Relaxed crystal structures

Ba3MgGeN4 (Pnna), relaxed in r2SCAN:
{"group": "Pnna", "cell": {"a": 6.217, "b": 10.576, "c": 10.141}, "sites": [["Ba", "4c", 0.25, 0, 0.0904], ["Ba", "8e", 0.1147, 0.1558, 0.41], ["Mg", "4d", 0.6618, 0.25, 0.25], ["Ge", "4c", 0.25, 0, 0.7666], ["N", "8e", 0.0282, 0.0838, 0.6661], ["N", "8e", 0.1315, 0.6352, 0.6334]]}

Zn2TiGeN4 (Pc), relaxed in r2SCAN:
{"group": "Pn", "cell": {"a": 6.443, "b": 5.571, "c": 5.211, "beta": 89.75}, "sites": [["Zn", "2a", 0.625, 0.8369, 0], ["Zn", "2a", 0.8769, 0.334, -0.0003], ["Ti", "2a", 0.376, 0.3313, -0.0002], ["Ge", "2a", 0.1268, 0.832, 0.0007], ["N", "2a", 0.1163, 0.8203, 0.3581], ["N", "2a", 0.3923, 0.3181, 0.3679], ["N", "2a", 0.6362, 0.8508, 0.3928], ["N", "2a", 0.8596, 0.3379, 0.3915]]}

Zn2TiGeN4 (I-4), relaxed in r2SCAN:
{"group": "I-4", "cell": {"a": 4.551, "c": 9.003}, "sites": [["Zn", "2a", 0, 0, 0], ["Zn", "2c", 0, 0.5, 0.25], ["Ti", "2d", 0, 0.5, 0.75], ["Ge", "2b", 0, 0, 0.5], ["N", "8g", 0.2779, 0.2566, 0.1228]]}

MgZnTiGeN4 (I-4), relaxed in r2SCAN:
{"group": "I-4", "cell": {"a": 4.61, "c": 8.95}, "sites": [["Mg", "2a", 0, 0, 0], ["Zn", "2c", 0, 0.5, 0.25], ["Ti", "2d", 0, 0.5, 0.75], ["Ge", "2b", 0, 0, 0.5], ["N", "8g", 0.2822, 0.2582, 0.1241]]}

LiZnGeTaN4 (I-4), relaxed in r2SCAN:
{"group": "I-4", "cell": {"a": 4.599, "c": 9.038}, "sites": [["Zn", "2a", 0, 0, 0], ["Li", "2c", 0, 0.5, 0.25], ["Ta", "2d", 0, 0.5, 0.75], ["Ge", "2b", 0, 0, 0.5], ["N", "8g", 0.281, 0.2564, 0.121]]}

Ca3MgGeN4 (Pnna), relaxed in r2SCAN:
{"group": "Pnna", "cell": {"a": 5.686, "b": 10.025, "c": 9.061}, "sites": [["Ca", "4c", 0.25, 0, 0.0936], ["Ca", "8e", 0.1127, 0.1507, 0.4083], ["Mg", "4d", 0.6524, 0.25, 0.25], ["Ge", "4c", 0.25, 0, 0.7683], ["N", "8e", 0.0036, 0.0836, 0.6596], ["N", "8e", 0.1039, 0.6374, 0.6229]]}

La3Ge6N11 (P4bm), relaxed in r2SCAN:
{"group": "P4bm", "cell": {"a": 10.536, "c": 5.115}, "sites": [["La", "2a", 0, 0, 0], ["La", "4c", 0.6797, 0.1797, 0.0108], ["Ge", "8d", 0.2084, 0.079, 0.547], ["Ge", "4c", 0.1189, 0.6189, 0.063], ["N", "8d", 0.2214, 0.0788, 0.1877], ["N", "8d", 0.0804, 0.1823, 0.678], ["N", "4c", 0.1513, 0.6513, 0.7108], ["N", "2b", 0.5, 0, 0.1143]]}

La3Ti2Ge4N11 (P4bm), relaxed in r2SCAN:
{"group": "P4bm", "cell": {"a": 10.66, "c": 5.217}, "sites": [["La", "2a", 0, 0, 0], ["La", "4c", 0.6752, 0.1752, -0.0127], ["Ge", "8d", 0.2012, 0.0855, 0.5445], ["Ti", "4c", 0.1251, 0.6251, 0.0616], ["N", "8d", 0.2147, 0.0835, 0.1931], ["N", "8d", 0.0728, 0.1835, 0.6793], ["N", "4c", 0.1625, 0.6625, 0.7063], ["N", "2b", 0.5, 0, 0.0846]]}

La3Ti2Ge4N11 (Pba2), relaxed in r2SCAN:
{"group": "Pba2", "cell": {"a": 10.668, "b": 10.598, "c": 5.162}, "sites": [["La", "2a", 0, 0, 0], ["La", "4c", 0.6849, 0.182, 0.0103], ["Ti", "4c", 0.2145, 0.0754, 0.5513], ["Ge", "4c", 0.9281, 0.2134, 0.5536], ["Ge", "4c", 0.1144, 0.6183, 0.069], ["N", "4c", 0.2252, 0.077, 0.1837], ["N", "4c", 0.9243, 0.2227, 0.1962], ["N", "4c", 0.0855, 0.1827, 0.6798], ["N", "4c", 0.8281, 0.0844, 0.6823], ["N", "4c", 0.1416, 0.6471, 0.7181], ["N", "2b", 0, 0.5, 0.1334]]}

La3Ti2Ge2Si2N11 (Pba2), relaxed in r2SCAN:
{"group": "Pba2", "cell": {"a": 10.535, "b": 10.465, "c": 5.083}, "sites": [["La", "2a", 0, 0, 0], ["La", "4c", 0.6872, 0.1842, 0.023], ["Ti", "4c", 0.221, 0.0708, 0.5537], ["Ge", "4c", 0.9327, 0.2201, 0.555], ["Si", "4c", 0.1101, 0.6133, 0.0696], ["N", "4c", 0.2384, 0.0698, 0.1815], ["N", "4c", 0.9295, 0.2358, 0.1938], ["N", "4c", 0.0911, 0.1814, 0.6763], ["N", "4c", 0.83, 0.0891, 0.679], ["N", "4c", 0.135, 0.6416, 0.7347], ["N", "2b", 0, 0.5, 0.1187]]}

La3Ti2Ge2Si2N11 (P42bc), relaxed in r2SCAN:
{"group": "P4_2bc", "cell": {"a": 10.497, "c": 10.18}, "sites": [["La", "4a", 0, 0, 0], ["La", "8c", 0.6856, 0.1852, 0.01], ["Ti", "8c", 0.2187, 0.0694, 0.2754], ["Ge", "8c", 0.9303, 0.2219, 0.2773], ["Si", "8c", 0.1138, 0.6099, 0.0343], ["N", "8c", 0.2358, 0.0643, 0.0906], ["N", "8c", 0.924, 0.2385, 0.0962], ["N", "8c", 0.0905, 0.1832, 0.3344], ["N", "8c", 0.8309, 0.0891, 0.3413], ["N", "8c", 0.138, 0.6391, 0.3669], ["N", "4b", 0, 0.5, 0.058]]}

La3Ti2Ge4N11 (P42bc), relaxed in r2SCAN:
{"group": "P4_2bc", "cell": {"a": 10.63, "c": 10.334}, "sites": [["La", "4a", 0, 0, 0], ["La", "8c", 0.6836, 0.1826, 0.0041], ["Ti", "8c", 0.2129, 0.0738, 0.2747], ["Ge", "8c", 0.9258, 0.2148, 0.2769], ["Ge", "8c", 0.1178, 0.6151, 0.0344], ["N", "8c", 0.2227, 0.0718, 0.092], ["N", "8c", 0.9193, 0.2251, 0.0977], ["N", "8c", 0.0846, 0.183, 0.3375], ["N", "8c", 0.8276, 0.0849, 0.3426], ["N", "8c", 0.1438, 0.645, 0.3588], ["N", "4b", 0, 0.5, 0.0654]]}

La3Ti2Ge4N11 (Pc), relaxed in r2SCAN:
{"group": "Pa", "cell": {"a": 10.677, "b": 10.623, "c": 5.152, "beta": 89.95}, "sites": [["La", "2a", 0, 0.7483, 0], ["La", "2a", 0.6871, 0.9351, 0.0087], ["La", "2a", 0.3123, 0.5654, 0.014], ["Ti", "2a", 0.2173, 0.822, 0.551], ["Ti", "2a", 0.7862, 0.6741, 0.5535], ["Ge", "2a", 0.9293, 0.9627, 0.5531], ["Ge", "2a", 0.0707, 0.5346, 0.556], ["Ge", "2a", 0.1155, 0.365, 0.0722], ["Ge", "2a", 0.89, 0.1314, 0.0688], ["N", "2a", 0.2325, 0.817, 0.183], ["N", "2a", 0.7786, 0.6659, 0.1863], ["N", "2a", 0.9214, 0.9705, 0.1955], ["N", "2a", 0.0702, 0.5223, 0.1979], ["N", "2a", 0.0873, 0.9294, 0.6741], ["N", "2a", 0.9143, 0.5671, 0.6848], ["N", "2a", 0.83, 0.8335, 0.6832], ["N", "2a", 0.1723, 0.6629, 0.6812], ["N", "2a", 0.1413, 0.3963, 0.7211], ["N", "2a", 0.8609, 0.1037, 0.7168], ["N", "2a", 0.0218, 0.2297, 0.1361]]}

La3Ti2Ge4N11 (P4), relaxed in r2SCAN:
{"group": "P4", "cell": {"a": 10.608, "c": 5.181}, "sites": [["La", "1a", 0, 0, 0], ["La", "1b", 0.5, 0.5, 0.006], ["La", "4d", 0.6824, 0.183, 0.0134], ["Ti", "4d", 0.2166, 0.077, 0.5549], ["Ge", "4d", 0.7084, 0.4282, 0.553], ["Ge", "4d", 0.1201, 0.614, 0.0698], ["N", "4d", 0.2253, 0.0818, 0.1876], ["N", "4d", 0.7216, 0.4277, 0.1973], ["N", "4d", 0.084, 0.1788, 0.6868], ["N", "4d", 0.5855, 0.3213, 0.6848], ["N", "4d", 0.3604, 0.1516, 0.7197], ["N", "2c", 0, 0.5, 0.1298]]}
